Relaxed point defects in SbHg2Ag2Zr15 (P42/m)

Each is one defect in a periodic cell, named by the atoms that it adds and removes. Nearby atoms may have rearranged, and its site needn't be the most stable one. Unless it was free, the lattice is the bulk crystal's, which may come from another functional.

One Hg vacancy (Ag8Hg7Sb4Zr60), relaxed in r2SCAN+rVV10:
79
Lattice="0 0 11.1151 12.3999 0 0 0 12.3999 0" pbc="T T T"
Sb 6.199 0.001 0
Zr 9.291 0.006 0
Zr 4.364 2.505 0
Zr 10.475 2.484 0
Zr 11.772 4.927 0
Zr 5.58 4.952 0
Ag 8.665 4.96 0
Zr 0.642 7.449 0
Ag 3.733 7.44 0
Zr 6.808 7.443 0
Zr 1.892 9.919 0
Zr 8.057 9.893 0
Hg 11.172 9.918 0
Zr 3.115 12.388 0
Zr 0 0.007 1.393
Zr 7.42 2.496 1.403
Zr 2.491 4.977 1.381
Zr 9.911 7.412 1.376
Zr 4.971 9.91 1.4
Zr 4.943 0.648 2.784
Hg 9.905 1.226 2.785
Zr 2.499 1.888 2.782
Zr 0.005 3.11 2.772
Ag 4.964 3.736 2.785
Zr 9.903 4.339 2.78
Zr 7.447 5.587 2.777
Sb 0.001 6.212 2.785
Zr 4.957 6.809 2.772
Zr 2.506 8.051 2.773
Ag 7.442 8.665 2.778
Zr 12.395 9.306 2.772
Zr 9.913 10.512 2.775
Hg 2.485 11.165 2.786
Zr 7.452 11.754 2.783
Zr -0.001 0.004 4.164
Zr 7.424 2.499 4.161
Zr 2.494 4.979 4.177
Zr 9.905 7.424 4.18
Zr 4.977 9.904 4.158
Sb 6.193 0.003 5.558
Zr 9.294 0.005 5.558
Hg 1.23 2.483 5.558
Zr 4.337 2.513 5.558
Zr 10.515 2.483 5.558
Zr 11.762 4.938 5.558
Zr 5.588 4.966 5.558
Ag 8.672 4.961 5.558
Ag 3.734 7.443 5.558
Zr 6.814 7.443 5.558
Zr 0.645 7.459 5.558
Zr 1.894 9.909 5.558
Zr 8.057 9.896 5.558
Hg 11.173 9.916 5.558
Zr 3.097 12.398 5.558
Zr 2.494 4.979 6.938
Zr 9.905 7.424 6.935
Zr -0.001 0.004 6.952
Zr 7.424 2.499 6.954
Zr 4.977 9.904 6.958
Zr 4.943 0.648 8.331
Hg 9.905 1.226 8.33
Zr 2.499 1.888 8.333
Zr 0.005 3.11 8.343
Ag 4.964 3.736 8.33
Zr 9.903 4.339 8.335
Zr 7.447 5.587 8.338
Sb 0.001 6.212 8.33
Zr 4.957 6.809 8.343
Zr 2.506 8.051 8.342
Ag 7.442 8.665 8.337
Zr 12.395 9.306 8.343
Zr 9.913 10.512 8.341
Hg 2.485 11.165 8.329
Zr 7.452 11.754 8.332
Zr 0 0.007 9.722
Zr 7.42 2.496 9.712
Zr 2.491 4.977 9.734
Zr 9.911 7.412 9.739
Zr 4.971 9.91 9.715
